Relaxed structures: Pmc21 InGaN2(010) [wurtzite (10-10)] on R-3m NaTmS2(10-14)

5 cells of InGaN2(010) on 3 of NaTmS2(10-14), with [201] along [3-2-1-1]; the film is strained by +4.8% and −2.6% in the plane and −1.0% along its normal. The learned potential PET-MAD placed the film on the substrate, for up to three pairs of terminations. DFT then relaxed up to 6 Å on each side of the interface, with the rest of the substrate held and the rest of the film rigid, and the same atoms of each slab alone.

The interface (40 Ga, 40 In, 80 N, 21 Na, 42 S and 21 Tm atoms), relaxed in r2SCAN+rVV10:
244
Lattice="3.896 7.9459 0 -7.792 7.9459 0 0 0 53.76" pbc="T T F"
S -5.841 6.443 6.568
S -1.945 6.443 6.568
S 1.951 6.443 6.568
Na -3.893 4.378 6.698
Na 0.003 4.378 6.698
Na -3.893 12.323 6.698
S -1.947 2.208 6.779
S -5.843 10.154 6.779
S -1.947 10.154 6.779
Tm 0.001 0.276 6.867
Tm -3.895 8.222 6.867
Tm 0.001 8.222 6.867
S 0 0.431 9.515
Tm -1.948 2.361 9.514
Na -5.845 6.289 9.508
Na -1.949 6.289 9.508
Na 1.947 6.289 9.508
S -3.896 8.377 9.515
S 0 8.377 9.515
Tm -5.844 10.307 9.514
Tm -1.948 10.307 9.514
S -3.897 4.237 9.606
S -0.001 4.237 9.606
S -3.897 12.183 9.606
S -1.948 2.413 12.282
S -5.844 10.359 12.282
S -1.948 10.359 12.282
Na 0 0.305 12.366
Tm -3.896 4.278 12.366
Tm 0 4.278 12.366
S -5.844 6.143 12.449
S -1.948 6.143 12.449
S 1.948 6.143 12.449
Na -3.896 8.251 12.366
Na 0 8.251 12.366
Tm -3.896 12.224 12.366
Na -1.948 2.215 15.147
S -3.896 4.323 15.063
S 0 4.323 15.063
Tm -5.844 6.188 15.147
Tm -1.948 6.188 15.147
Tm 1.948 6.188 15.147
Na -5.844 10.161 15.147
Na -1.948 10.161 15.147
S -3.896 12.269 15.063
S 0 0.107 15.23
S -3.896 8.053 15.23
S 0 8.053 15.23
S -5.844 6.233 17.845
S -1.948 6.233 17.845
S 1.948 6.233 17.845
Tm 0 0.152 17.928
Na -3.896 4.125 17.928
Na 0 4.125 17.928
Tm -3.896 8.098 17.928
Tm 0 8.098 17.928
Na -3.896 12.071 17.928
S -1.948 2.018 18.012
S -5.844 9.963 18.012
S -1.948 9.963 18.012
Na -1.988 6.025 20.621
S -3.897 8.137 20.575
S 0.038 8.12 20.641
S -0.031 0.249 20.66
Tm -2.023 2.064 20.716
S -0.001 3.937 20.698
Tm -5.804 10.016 20.703
Tm -1.911 9.991 20.746
Na -5.905 6.042 20.795
Na 2.066 6.037 20.768
S -0.051 11.862 20.881
S -3.823 11.821 20.961
Tm -0.041 4.087 23.233
Na -3.908 7.886 23.213
S -1.945 5.898 23.313
S -5.898 10.063 23.326
S -1.77 9.872 23.537
S -2.012 2.307 23.646
Na -0.14 0.25 23.829
Tm -3.934 4.309 23.75
S 2.083 5.609 23.786
Tm -3.839 11.609 23.829
S -2.087 13.979 23.779
Na 0.145 7.669 24.004
N -4.093 4.37 26.023
N -3.521 10.972 26.029
In -5.674 7.347 26.096
In -2.512 9.072 26.102
In 0.789 10.363 26.208
In 2.857 5.91 26.262
N -1.005 6.123 26.311
N 1.984 7.84 26.321
N -6.57 9.24 26.297
In -0.158 4.267 26.551
Ga -2.829 5.739 26.934
Ga -2.069 12.115 26.934
N -3.708 7.494 26.981
Ga -5.247 10.5 27.003
Ga -0.483 0.977 27.137
Ga 0.26 7.357 27.14
N -0.645 9.085 27.11
N -2.955 13.835 27.128
N 1.801 4.332 27.241
N -1.332 2.711 27.271
N -2.577 5.131 28.819
N -4.849 9.878 28.824
N -1.772 11.485 28.773
Ga -4.029 8.134 28.866
Ga -0.943 9.749 28.922
Ga -3.23 14.494 28.949
N -0.189 0.323 28.953
Ga -1.735 3.398 29.02
Ga 1.457 4.988 29.039
N 0.578 6.706 28.953
N 0.095 3.713 29.812
N -5.332 6.896 29.77
N -2.257 8.488 29.765
N 0.837 10.075 29.797
In -3.618 11.283 29.848
N -4.543 13.238 29.821
In -4.431 4.932 29.852
In -1.329 6.528 29.869
In 1.823 8.139 29.897
In -6.717 9.709 29.864
In -0.129 4.156 31.905
In -5.584 7.334 31.905
In -2.467 8.923 31.905
In 0.65 10.512 31.905
In -4.805 13.691 31.905
N -4.193 4.513 31.986
N -1.076 6.103 31.986
N 2.04 7.692 31.986
N -6.531 9.281 31.986
N -3.414 10.87 31.986
Ga -0.525 0.999 32.851
N -1.372 2.736 32.923
N 1.745 4.325 32.923
Ga -2.863 5.766 32.851
Ga 0.254 7.355 32.851
N -3.709 7.503 32.923
N -0.593 9.092 32.923
Ga -5.2 10.534 32.851
Ga -2.084 12.123 32.851
N -2.93 13.86 32.923
N -0.203 0.35 34.646
N -2.54 5.118 34.646
N 0.576 6.707 34.646
N -4.878 9.886 34.646
N -1.761 11.475 34.646
Ga -1.693 3.382 34.719
Ga 1.424 4.972 34.719
Ga -4.03 8.15 34.719
Ga -0.914 9.739 34.719
Ga -3.251 14.507 34.719
N 0.092 3.718 35.584
N -5.362 6.897 35.584
N -2.245 8.486 35.584
N 0.872 10.075 35.584
N -4.583 13.254 35.584
In -4.416 4.949 35.665
In -1.299 6.538 35.665
In 1.818 8.128 35.665
In -6.753 9.717 35.665
In -3.636 11.306 35.665
In -0.129 4.156 37.697
In -5.584 7.334 37.697
In -2.467 8.923 37.697
In 0.65 10.512 37.697
In -4.805 13.691 37.697
N -4.193 4.513 37.778
N -1.076 6.103 37.778
N 2.04 7.692 37.778
N -6.531 9.281 37.778
N -3.414 10.87 37.778
Ga -0.525 0.999 38.643
Ga -2.863 5.766 38.643
Ga 0.254 7.355 38.643
Ga -5.2 10.534 38.643
Ga -2.084 12.123 38.643
N -1.372 2.736 38.715
N 1.745 4.325 38.715
N -3.709 7.503 38.715
N -0.593 9.092 38.715
N -2.93 13.86 38.715
N -0.203 0.35 40.438
N -2.54 5.118 40.438
N 0.576 6.707 40.438
N -4.878 9.886 40.438
N -1.761 11.475 40.438
Ga -1.693 3.382 40.512
Ga 1.424 4.972 40.512
Ga -4.03 8.15 40.512
Ga -0.914 9.739 40.512
Ga -3.251 14.507 40.512
N 0.092 3.718 41.376
N -5.362 6.897 41.376
N -2.245 8.486 41.376
N 0.872 10.075 41.376
N -4.583 13.254 41.376
In -4.416 4.949 41.457
In -1.299 6.538 41.457
In 1.818 8.128 41.457
In -6.753 9.717 41.457
In -3.636 11.306 41.457
In -0.125 4.142 43.497
In -5.579 7.32 43.497
In -2.462 8.909 43.497
In 0.654 10.499 43.497
In -4.8 13.677 43.497
N -4.187 4.504 43.564
N -1.07 6.093 43.564
N 2.047 7.682 43.564
N -6.524 9.271 43.564
N -3.408 10.861 43.564
Ga -0.529 1.003 44.37
Ga -2.866 5.77 44.37
Ga 0.251 7.359 44.37
Ga -5.204 10.538 44.37
Ga -2.087 12.127 44.37
N -1.371 2.73 44.5
N 1.746 4.319 44.5
N -3.708 7.497 44.5
N -0.592 9.087 44.5
N -2.929 13.854 44.5
N -0.193 0.335 46.203
N -2.531 5.102 46.203
N 0.586 6.691 46.203
N -4.868 9.87 46.203
N -1.752 11.459 46.203
Ga -1.689 3.364 46.365
Ga 1.428 4.953 46.365
Ga -4.026 8.131 46.365
Ga -0.909 9.721 46.365
Ga -3.247 14.488 46.365
In -4.483 5.083 46.989
In -1.366 6.672 46.989
In 1.751 8.261 46.989
In -6.82 9.85 46.989
In -3.703 11.44 46.989
N 0.078 3.746 47.148
N -5.376 6.924 47.148
N -2.259 8.513 47.148
N 0.858 10.103 47.148
N -4.597 13.281 47.148

The strained slab of Pmc21 InGaN2(010) [wurtzite (10-10)] alone (40 Ga, 40 In and 80 N atoms), relaxed in r2SCAN+rVV10:
160
Lattice="3.896 7.9459 0 -7.792 7.9459 0 0 0 34.56" pbc="T T F"
N -4.203 4.537 6.832
N -1.086 6.126 6.832
N 2.031 7.715 6.832
N -6.54 9.305 6.833
N -3.424 10.894 6.833
In -0.191 4.274 6.942
In -5.645 7.453 6.942
In -2.528 9.042 6.942
In 0.589 10.631 6.942
In -4.866 13.809 6.942
Ga -0.516 0.978 7.597
Ga -2.853 5.745 7.597
Ga 0.263 7.334 7.597
Ga -5.191 10.513 7.597
Ga -2.074 12.102 7.597
N -1.362 2.716 7.75
N 1.755 4.306 7.75
N -3.7 7.484 7.75
N -0.583 9.073 7.75
N -2.92 13.841 7.75
N -0.203 0.347 9.466
N -2.541 5.114 9.466
N 0.576 6.703 9.466
N -4.878 9.882 9.466
N -1.761 11.471 9.466
Ga -1.695 3.387 9.577
Ga 1.422 4.976 9.577
Ga -4.032 8.154 9.577
Ga -0.915 9.743 9.577
Ga -3.253 14.511 9.577
N 0.102 3.709 10.394
N -5.352 6.887 10.394
N -2.236 8.476 10.394
N 0.881 10.065 10.394
N -4.573 13.244 10.394
In -4.409 4.932 10.461
In -1.292 6.521 10.461
In 1.825 8.11 10.461
In -6.746 9.699 10.461
In -3.63 11.289 10.461
In -0.128 4.152 12.505
In -5.582 7.33 12.505
In -2.466 8.919 12.505
In 0.651 10.508 12.505
In -4.803 13.687 12.505
N -4.192 4.51 12.586
N -1.075 6.099 12.586
N 2.042 7.688 12.586
N -6.529 9.277 12.586
N -3.413 10.866 12.586
Ga -0.524 0.995 13.451
N -1.37 2.732 13.524
N 1.746 4.321 13.524
Ga -2.861 5.762 13.451
Ga 0.255 7.351 13.451
N -3.708 7.499 13.524
N -0.591 9.088 13.524
Ga -5.199 10.53 13.451
Ga -2.082 12.119 13.451
N -2.929 13.856 13.524
N -0.201 0.346 15.247
N -2.539 5.114 15.247
N 0.578 6.703 15.247
N -4.877 9.882 15.247
N -1.76 11.471 15.247
Ga -1.691 3.378 15.32
Ga 1.425 4.968 15.32
Ga -4.029 8.146 15.32
Ga -0.912 9.735 15.32
Ga -3.25 14.503 15.32
N 0.094 3.714 16.185
N -5.361 6.893 16.185
N -2.244 8.482 16.185
N 0.873 10.071 16.185
N -4.581 13.249 16.185
In -4.414 4.945 16.265
In -1.297 6.535 16.265
In 1.819 8.124 16.265
In -6.752 9.713 16.265
In -3.635 11.302 16.265
In -0.128 4.152 18.297
In -5.582 7.33 18.297
In -2.466 8.919 18.297
In 0.651 10.508 18.297
In -4.803 13.687 18.297
N -4.192 4.51 18.379
N -1.075 6.099 18.379
N 2.042 7.688 18.379
N -6.529 9.277 18.379
N -3.413 10.866 18.379
Ga -0.524 0.995 19.243
Ga -2.861 5.762 19.243
Ga 0.255 7.351 19.243
Ga -5.199 10.53 19.243
Ga -2.082 12.119 19.243
N -1.37 2.732 19.316
N 1.746 4.321 19.316
N -3.708 7.499 19.316
N -0.591 9.088 19.316
N -2.929 13.856 19.316
N -0.201 0.346 21.039
N -2.539 5.114 21.039
N 0.578 6.703 21.039
N -4.877 9.882 21.039
N -1.76 11.471 21.039
Ga -1.691 3.378 21.112
Ga 1.425 4.968 21.112
Ga -4.029 8.146 21.112
Ga -0.912 9.735 21.112
Ga -3.25 14.503 21.112
N 0.094 3.714 21.977
N -5.361 6.893 21.977
N -2.244 8.482 21.977
N 0.873 10.071 21.977
N -4.581 13.249 21.977
In -4.414 4.945 22.058
In -1.297 6.535 22.058
In 1.819 8.124 22.058
In -6.752 9.713 22.058
In -3.635 11.302 22.058
In -0.123 4.138 24.097
In -5.578 7.316 24.097
In -2.461 8.905 24.097
In 0.656 10.495 24.097
In -4.799 13.673 24.097
N -4.186 4.5 24.164
N -1.069 6.089 24.164
N 2.048 7.678 24.164
N -6.523 9.268 24.164
N -3.406 10.857 24.164
Ga -0.527 0.999 24.971
Ga -2.865 5.766 24.971
Ga 0.252 7.355 24.971
Ga -5.202 10.534 24.971
Ga -2.086 12.123 24.971
N -1.369 2.726 25.101
N 1.747 4.315 25.101
N -3.707 7.493 25.101
N -0.59 9.083 25.101
N -2.928 13.85 25.101
N -0.192 0.331 26.804
N -2.53 5.098 26.804
N 0.587 6.687 26.804
N -4.867 9.866 26.804
N -1.75 11.455 26.804
Ga -1.687 3.36 26.966
Ga 1.43 4.949 26.966
Ga -4.025 8.127 26.966
Ga -0.908 9.717 26.966
Ga -3.246 14.484 26.966
In -4.481 5.079 27.589
In -1.364 6.668 27.589
In 1.752 8.257 27.589
In -6.819 9.846 27.589
In -3.702 11.436 27.589
N 0.08 3.742 27.749
N -5.375 6.92 27.749
N -2.258 8.509 27.749
N 0.859 10.099 27.749
N -4.595 13.277 27.749

The interface (40 Ga, 40 In, 80 N, 21 Na, 42 S and 21 Tm atoms), relaxed in r2SCAN+rVV10:
244
Lattice="3.896 7.9459 0 -7.792 7.9459 0 0 0 56" pbc="T T F"
S -5.841 6.443 7.515
S -1.945 6.443 7.515
S 1.951 6.443 7.515
Na -3.893 4.378 7.645
Na 0.003 4.378 7.645
Na -3.893 12.323 7.645
S -1.947 2.208 7.726
S -5.843 10.154 7.726
S -1.947 10.154 7.726
Tm 0.001 0.276 7.813
Tm -3.895 8.222 7.813
Tm 0.001 8.222 7.813
S 0 0.431 10.462
Tm -1.948 2.361 10.46
Na -5.845 6.289 10.454
Na -1.949 6.289 10.454
Na 1.947 6.289 10.454
S -3.896 8.377 10.462
S 0 8.377 10.462
Tm -5.844 10.307 10.46
Tm -1.948 10.307 10.46
S -3.897 4.237 10.553
S -0.001 4.237 10.553
S -3.897 12.183 10.553
S -1.948 2.413 13.229
S -5.844 10.359 13.229
S -1.948 10.359 13.229
Na 0 0.305 13.312
Tm -3.896 4.278 13.312
Tm 0 4.278 13.312
Na -3.896 8.251 13.312
Na 0 8.251 13.312
Tm -3.896 12.224 13.312
S -5.844 6.143 13.396
S -1.948 6.143 13.396
S 1.948 6.143 13.396
S -3.896 4.323 16.01
S 0 4.323 16.01
S -3.896 12.269 16.01
Na -1.948 2.215 16.094
Tm -5.844 6.188 16.094
Tm -1.948 6.188 16.094
Tm 1.948 6.188 16.094
Na -5.844 10.161 16.094
Na -1.948 10.161 16.094
S 0 0.107 16.177
S -3.896 8.053 16.177
S 0 8.053 16.177
S -5.844 6.233 18.791
S -1.948 6.233 18.791
S 1.948 6.233 18.791
Tm 0 0.152 18.875
Na -3.896 4.125 18.875
Na 0 4.125 18.875
Tm -3.896 8.098 18.875
Tm 0 8.098 18.875
Na -3.896 12.071 18.875
S -1.948 2.018 18.958
S -5.844 9.963 18.958
S -1.948 9.963 18.958
S 0.007 0.196 21.546
Tm -1.927 2.051 21.636
Na -5.875 6.032 21.629
S -3.87 8.134 21.604
S -0.04 8.182 21.591
Na -1.865 6.047 21.666
Na 1.901 6.061 21.698
Tm -5.815 10.014 21.709
Tm -2.012 10.024 21.69
S 0.014 11.897 21.685
S 0.025 3.911 21.849
S -3.952 11.896 21.837
S -2.002 2.066 24.247
Tm -0.045 11.959 24.241
Na -3.868 15.849 24.277
S -5.725 9.965 24.449
S -1.93 13.755 24.364
S -2.015 10.202 24.492
Tm 0.01 3.67 24.62
S 1.768 6.056 24.646
Tm -3.972 12.118 24.68
Na -3.76 7.795 24.785
Na -0.101 8.183 24.84
S -1.847 5.591 25.019
N -0.125 3.247 26.883
N -4.63 12.524 26.926
Ga 2.193 6.253 26.951
N 0.604 9.484 27.115
Ga -1.059 4.889 27.162
N -2.466 7.932 27.168
N -5.54 6.363 27.392
Ga -6.343 7.964 27.455
Ga -3.232 9.555 27.474
Ga -0.173 11.066 27.559
In -1.345 1.755 27.847
N 3.426 7.713 27.81
N 0.389 6.082 27.91
In -6.065 11.308 27.942
N -5.117 9.384 28.01
N -2.794 4.503 28.058
In -3.638 6.482 28.119
In -0.562 8.025 28.067
N -2.008 10.926 28.102
In -2.922 12.864 28.104
In -4.123 15.243 30.045
N -1.541 2.104 30.099
N 1.536 3.73 30.123
In 0.603 5.676 30.069
In -4.865 8.851 30.15
In -2.489 4.044 30.169
N -0.79 8.476 30.209
In -1.74 10.41 30.218
N -3.181 13.297 30.218
N -3.903 6.925 30.251
Ga 0.208 2.49 31.011
Ga -5.261 5.681 31.033
Ga 1.002 8.838 31.022
Ga -4.492 12.038 31.028
N -1.262 5.507 31.104
N 1.831 7.095 31.098
Ga -2.125 7.239 31.054
N -6.758 8.685 31.098
N -3.644 10.296 31.129
N -0.503 11.883 31.12
N -0.116 3.129 32.832
N -5.57 6.307 32.832
N -2.453 7.896 32.832
N 0.663 9.486 32.832
N -4.791 12.664 32.832
Ga -0.963 4.864 32.906
Ga 2.154 6.454 32.906
Ga -6.418 8.043 32.906
Ga -3.301 9.632 32.906
Ga -0.184 11.221 32.906
N -2.748 4.529 33.77
N 0.368 6.118 33.77
N 3.485 7.707 33.77
N -5.086 9.296 33.77
N -1.969 10.885 33.77
In -1.357 1.708 33.851
In -3.695 6.476 33.851
In -0.578 8.065 33.851
In -6.032 11.244 33.851
In -2.916 12.833 33.851
In -2.527 4.091 35.883
In 0.59 5.681 35.883
In -4.864 8.859 35.883
In -1.748 10.448 35.883
In -4.085 15.216 35.883
N -1.58 2.144 35.965
N 1.537 3.733 35.965
N -3.917 6.912 35.965
N -0.8 8.501 35.965
N -3.138 13.269 35.965
Ga 0.207 2.481 36.829
Ga -5.248 5.659 36.829
Ga -2.131 7.248 36.829
Ga 0.986 8.838 36.829
Ga -4.468 12.016 36.829
N -1.284 5.511 36.902
N 1.833 7.101 36.902
N -6.739 8.69 36.902
N -3.622 10.279 36.902
N -0.505 11.868 36.902
N -0.116 3.129 38.625
N -5.57 6.307 38.625
N -2.453 7.896 38.625
N 0.663 9.486 38.625
N -4.791 12.664 38.625
Ga -0.963 4.864 38.698
Ga 2.154 6.454 38.698
Ga -6.418 8.043 38.698
Ga -3.301 9.632 38.698
Ga -0.184 11.221 38.698
In -1.357 1.708 39.644
N -2.748 4.529 39.563
N 0.368 6.118 39.563
In -3.695 6.476 39.644
N 3.485 7.707 39.563
In -0.578 8.065 39.644
N -5.086 9.296 39.563
N -1.969 10.885 39.563
In -6.032 11.244 39.644
In -2.916 12.833 39.644
In -2.527 4.091 41.675
In 0.59 5.681 41.675
In -4.864 8.859 41.675
In -1.748 10.448 41.675
In -4.085 15.216 41.675
N -1.58 2.144 41.757
N 1.537 3.733 41.757
N -3.917 6.912 41.757
N -0.8 8.501 41.757
N -3.138 13.269 41.757
Ga 0.207 2.481 42.621
Ga -5.248 5.659 42.621
Ga -2.131 7.248 42.621
Ga 0.986 8.838 42.621
Ga -4.468 12.016 42.621
N -1.284 5.511 42.694
N 1.833 7.101 42.694
N -6.739 8.69 42.694
N -3.622 10.279 42.694
N -0.505 11.868 42.694
N -0.122 3.135 44.418
N -5.576 6.314 44.418
N -2.459 7.903 44.418
N 0.658 9.492 44.418
N -4.797 12.67 44.418
Ga -0.969 4.876 44.502
Ga 2.148 6.465 44.502
Ga -6.424 8.054 44.502
Ga -3.307 9.643 44.502
Ga -0.19 11.233 44.502
In -1.351 1.689 45.383
N -2.745 4.516 45.355
N 0.371 6.105 45.355
In -3.689 6.457 45.383
N 3.488 7.694 45.355
In -0.572 8.046 45.383
N -5.083 9.284 45.355
N -1.966 10.873 45.355
In -6.026 11.224 45.383
In -2.909 12.814 45.383
In -2.534 4.115 47.536
In 0.583 5.705 47.536
In -4.871 8.883 47.536
In -1.755 10.472 47.536
In -4.092 15.24 47.536
N -1.609 2.179 47.553
N 1.507 3.768 47.553
N -3.947 6.947 47.553
N -0.83 8.536 47.553
N -3.168 13.303 47.553
Ga 0.262 2.352 48.098
Ga -5.192 5.53 48.098
Ga -2.075 7.12 48.098
Ga 1.041 8.709 48.098
Ga -4.413 11.887 48.098
N -1.288 5.525 48.423
N 1.829 7.114 48.423
N -6.742 8.703 48.423
N -3.626 10.293 48.423
N -0.509 11.882 48.423

The strained slab of Pmc21 InGaN2(010) [wurtzite (10-10)] alone (40 Ga, 40 In and 80 N atoms), relaxed in r2SCAN+rVV10:
160
Lattice="3.896 7.9459 0 -7.792 7.9459 0 0 0 34.56" pbc="T T F"
N -0.12 3.148 6.62
N -5.574 6.326 6.62
N -2.457 7.915 6.62
N 0.659 9.504 6.62
N -4.795 12.683 6.62
Ga -0.909 4.74 6.95
Ga 2.208 6.329 6.95
Ga -6.364 7.918 6.95
Ga -3.247 9.508 6.95
Ga -0.13 11.097 6.95
In -1.366 1.736 7.501
N -2.782 4.567 7.501
N 0.335 6.157 7.501
In -3.704 6.504 7.501
N 3.451 7.746 7.501
In -0.587 8.093 7.501
N -5.12 9.335 7.501
N -2.003 10.924 7.501
In -6.041 11.271 7.501
In -2.925 12.861 7.501
N -1.583 2.146 9.694
N 1.533 3.735 9.694
In -2.524 4.084 9.662
In 0.592 5.674 9.662
N -3.921 6.913 9.694
N -0.804 8.502 9.694
In -4.862 8.852 9.662
In -1.745 10.441 9.662
N -3.142 13.27 9.694
In -4.083 15.209 9.662
Ga 0.194 2.503 10.54
Ga -5.261 5.682 10.54
Ga -2.144 7.271 10.54
Ga 0.973 8.86 10.54
Ga -4.481 12.038 10.54
N -1.294 5.528 10.627
N 1.823 7.117 10.627
N -6.748 8.707 10.627
N -3.631 10.296 10.627
N -0.515 11.885 10.627
N -0.122 3.14 12.35
N -5.577 6.318 12.35
N -2.46 7.907 12.35
N 0.657 9.497 12.35
N -4.797 12.675 12.35
Ga -0.97 4.875 12.423
Ga 2.147 6.465 12.423
Ga -6.424 8.054 12.423
Ga -3.307 9.643 12.423
Ga -0.19 11.232 12.423
N -2.755 4.54 13.287
N 0.362 6.129 13.287
N 3.479 7.718 13.287
N -5.093 9.307 13.287
N -1.976 10.896 13.287
In -1.364 1.719 13.368
In -3.701 6.487 13.368
In -0.584 8.076 13.368
In -6.039 11.255 13.368
In -2.922 12.844 13.368
In -2.533 4.102 15.4
In 0.584 5.692 15.4
In -4.871 8.87 15.4
In -1.754 10.459 15.4
In -4.092 15.227 15.4
N -1.586 2.155 15.481
N 1.531 3.744 15.481
N -3.924 6.923 15.481
N -0.807 8.512 15.481
N -3.144 13.28 15.481
Ga 0.2 2.492 16.346
Ga -5.254 5.67 16.346
Ga -2.137 7.259 16.346
Ga 0.979 8.849 16.346
Ga -4.475 12.027 16.346
N -1.291 5.522 16.419
N 1.826 7.112 16.419
N -6.745 8.701 16.419
N -3.628 10.29 16.419
N -0.512 11.879 16.419
N -0.122 3.14 18.142
N -5.577 6.318 18.142
N -2.46 7.907 18.142
N 0.657 9.497 18.142
N -4.797 12.675 18.142
Ga -0.97 4.875 18.215
Ga 2.147 6.465 18.215
Ga -6.424 8.054 18.215
Ga -3.307 9.643 18.215
Ga -0.19 11.232 18.215
N -2.755 4.54 19.08
N 0.362 6.129 19.08
N 3.479 7.718 19.08
N -5.093 9.307 19.08
N -1.976 10.896 19.08
In -1.364 1.719 19.16
In -3.701 6.487 19.16
In -0.584 8.076 19.16
In -6.039 11.255 19.16
In -2.922 12.844 19.16
In -2.533 4.102 21.192
In 0.584 5.692 21.192
In -4.871 8.87 21.192
In -1.754 10.459 21.192
In -4.092 15.227 21.192
N -1.586 2.155 21.274
N 1.531 3.744 21.274
N -3.924 6.923 21.274
N -0.807 8.512 21.274
N -3.144 13.28 21.274
Ga 0.2 2.492 22.139
Ga -5.254 5.67 22.139
Ga -2.137 7.259 22.139
Ga 0.979 8.849 22.139
Ga -4.475 12.027 22.139
N -1.291 5.522 22.211
N 1.826 7.112 22.211
N -6.745 8.701 22.211
N -3.628 10.29 22.211
N -0.512 11.879 22.211
N -0.128 3.146 23.935
N -5.582 6.325 23.935
N -2.466 7.914 23.935
N 0.651 9.503 23.935
N -4.803 12.681 23.935
Ga -0.976 4.887 24.019
Ga 2.141 6.476 24.019
Ga -6.43 8.065 24.019
Ga -3.313 9.654 24.019
Ga -0.196 11.244 24.019
In -1.357 1.7 24.9
N -2.752 4.527 24.873
N 0.365 6.116 24.873
In -3.695 6.468 24.9
N 3.482 7.705 24.873
In -0.578 8.057 24.9
N -5.09 9.294 24.873
N -1.973 10.884 24.873
In -6.033 11.235 24.9
In -2.916 12.825 24.9
N -1.616 2.19 27.07
N 1.501 3.779 27.07
In -2.54 4.127 27.053
In 0.577 5.716 27.053
N -3.954 6.958 27.07
N -0.837 8.547 27.07
In -4.878 8.894 27.053
In -1.761 10.483 27.053
N -3.174 13.315 27.07
In -4.099 15.251 27.053
Ga 0.256 2.363 27.615
Ga -5.199 5.541 27.615
Ga -2.082 7.131 27.615
Ga 1.035 8.72 27.615
Ga -4.42 11.898 27.615
N -1.295 5.536 27.94
N 1.822 7.125 27.94
N -6.749 8.714 27.94
N -3.632 10.303 27.94
N -0.515 11.893 27.94
